Relaxed surfaces of Sc2InS (P63/mmc)

Miller indices refer to the conventional cell with roughly a = 3.6 Å, c = 14.8 Å. A slab's termination, or an adsorbate's site, needn't be the most stable one. Unless it was free, the lattice is the bulk crystal's, which may come from another functional.

A (10-10) slab (8 In, 8 S and 16 Sc atoms), relaxed in r2SCAN:
32
Lattice="3.5786 0 0 0 15.1082 0 0 0 28.3298" pbc="T T F"
In 1.789 11.331 8.067
Sc 0 9.004 8.7
Sc 0 13.658 8.7
S 1.789 0.22 9.36
S 1.789 7.334 9.36
Sc 0 1.527 10.626
Sc 0 6.027 10.626
In 0 11.331 10.74
Sc 1.789 8.964 11.515
Sc 1.789 13.698 11.515
In 1.789 3.777 11.666
S 0 0.008 12.613
S 0 7.546 12.613
Sc 1.789 1.461 13.668
Sc 1.789 6.094 13.668
In 1.789 11.331 13.652
In 0 3.777 14.677
Sc 0 9.015 14.662
Sc 0 13.648 14.662
S 1.789 7.562 15.717
S 1.789 15.1 15.717
In 0 11.331 16.664
Sc 0 1.41 16.815
Sc 0 6.144 16.815
In 1.789 3.777 17.59
Sc 1.789 9.081 17.703
Sc 1.789 13.582 17.703
S 0 7.774 18.97
S 0 14.889 18.97
Sc 1.789 1.45 19.629
Sc 1.789 6.104 19.629
In 0 3.777 20.263

A (20-21) slab (14 In, 14 S and 28 Sc atoms), relaxed in r2SCAN with the first 24 atoms held:
56
Lattice="3.5786 0 0 1.7893 30.375 0 0 0 27.768" pbc="T T F"
Sc 1.789 23.486 11.605
S 3.579 14.397 11.711
Sc 1.789 5.308 11.818
Sc 1.789 28.063 12.075
In 1.789 10.534 12.354
S 3.579 21.912 12.482
In 3.579 2.914 12.611
Sc 1.789 15.76 12.89
Sc 3.579 8.14 13.147
S 3.579 29.426 13.253
Sc 1.789 20.338 13.359
Sc 3.579 12.718 13.616
In 1.789 25.564 13.895
S 1.789 6.566 14.024
In 3.579 17.944 14.152
Sc 3.579 0.415 14.431
Sc 3.579 23.169 14.688
S 1.789 14.081 14.794
Sc 3.579 4.992 14.901
Sc 3.579 27.747 15.158
In 3.579 10.218 15.437
S 1.789 21.595 15.565
In 1.789 2.598 15.694
Sc 3.579 15.444 15.973
Sc 3.579 13.262 7.872
In 1.789 26.126 8.286
S 1.789 14.908 8.462
Sc 3.579 23.766 8.751
Sc 3.579 28.347 9.209
S 1.789 22.061 9.267
In 3.579 10.75 9.52
Sc 3.579 16.069 9.845
S 1.789 29.906 10.057
Sc 1.789 8.447 10.214
Sc 3.579 20.605 10.353
Sc 1.789 13.092 10.472
S 3.579 6.769 10.771
In 3.579 25.861 10.969
In 1.789 18.236 11.112
Sc 1.789 0.74 11.406
Sc 1.789 7.85 16.157
S 1.789 29.053 16.447
Sc 3.579 20.091 16.53
Sc 1.789 12.384 16.635
In 3.579 25.281 16.799
In 1.789 17.675 17.055
S 3.579 6.39 17.246
Sc 1.789 0.151 17.403
Sc 1.789 22.908 17.688
Sc 1.789 4.707 17.824
S 3.579 13.6 17.983
In 3.579 2.361 18.394
Sc 1.789 15.172 18.821
S 3.579 21.498 18.833
Sc 1.789 19.77 19.329
In 3.579 17.405 19.719

A (10-11) slab (16 In, 16 S and 32 Sc atoms), relaxed in r2SCAN:
64
Lattice="7.1573 0 0 1.7893 15.4228 0 0 0 27.0439" pbc="T T F"
S 7.154 0.295 7.44
In 3.575 11.362 8.208
In 7.162 11.361 8.221
Sc 1.79 8.96 8.408
Sc 5.368 8.969 8.42
S 3.58 7.219 8.778
S 7.156 7.213 8.772
Sc 1.755 1.291 8.884
Sc 5.404 1.297 8.89
Sc 1.79 13.697 8.995
Sc 5.367 13.6 9.176
Sc 1.791 5.685 9.761
Sc 5.367 5.677 9.756
In 3.572 3.29 10.294
In 7.166 3.262 10.383
S 3.553 14.777 10.473
S 7.183 14.778 10.472
In 1.793 10.904 10.801
In 5.364 10.885 10.83
Sc 3.579 8.419 11.203
Sc 7.157 8.42 11.2
Sc 3.579 0.596 11.752
Sc 7.157 0.566 11.841
S 1.788 6.808 11.997
S 5.369 6.801 11.987
Sc 3.575 12.917 12.207
Sc 7.161 12.916 12.205
Sc 3.578 5.164 12.726
Sc 7.158 5.167 12.745
In 1.803 2.693 13.195
In 5.355 2.694 13.194
S 1.789 14.15 13.544
S 5.369 14.204 13.5
In 3.565 10.239 13.849
In 7.17 10.238 13.85
Sc 1.79 7.768 14.318
Sc 5.367 7.765 14.299
Sc 1.792 0.014 14.837
Sc 5.365 0.016 14.839
S 3.58 6.124 15.046
S 7.156 6.131 15.056
Sc 5.368 12.366 15.203
Sc 1.789 12.336 15.292
Sc 1.789 4.513 15.841
Sc 5.368 4.512 15.844
In 3.574 2.028 16.243
In 7.161 2.047 16.214
S 3.605 13.577 16.57
S 7.132 13.576 16.571
In 1.796 9.642 16.75
In 5.359 9.67 16.661
Sc 3.577 7.247 17.282
Sc 7.158 7.255 17.287
Sc 1.79 14.755 17.867
Sc 5.368 14.658 18.049
Sc 3.613 11.641 18.159
Sc 7.121 11.635 18.154
S 1.788 5.713 18.266
S 5.369 5.718 18.272
Sc 3.578 3.971 18.636
Sc 7.157 3.962 18.624
In 1.793 1.57 18.836
In 5.364 1.571 18.822
S 5.371 12.637 19.604

A (10-12) slab (8 In, 8 S and 16 Sc atoms), relaxed in r2SCAN:
32
Lattice="3.5786 0 0 0 16.3303 0 0 0 26.2041" pbc="T T F"
Sc 1.789 1.087 7.81
S 0 6.823 8.574
Sc 1.789 8.6 8.579
S 1.789 15.159 8.695
In 0 10.958 8.879
Sc 1.789 5.137 9.255
In 0 2.732 9.414
Sc 1.789 13.038 10.1
Sc 0 16.085 10.292
Sc 0 7.551 11.192
In 1.789 10.029 11.341
S 1.789 5.824 11.656
S 0 13.977 11.655
In 1.789 1.55 12.114
Sc 0 4.085 12.105
Sc 0 11.83 12.995
Sc 1.789 14.949 13.209
Sc 1.789 6.364 14.099
In 0 8.899 14.09
S 0 4.624 14.548
S 1.789 12.802 14.549
In 0 0.419 14.863
Sc 1.789 2.897 15.012
Sc 1.789 10.694 15.912
Sc 0 13.741 16.104
In 1.789 7.716 16.79
Sc 0 5.311 16.949
In 1.789 15.821 17.325
S 0 11.62 17.509
Sc 0 1.849 17.625
S 1.789 3.626 17.63
Sc 0 9.362 18.394
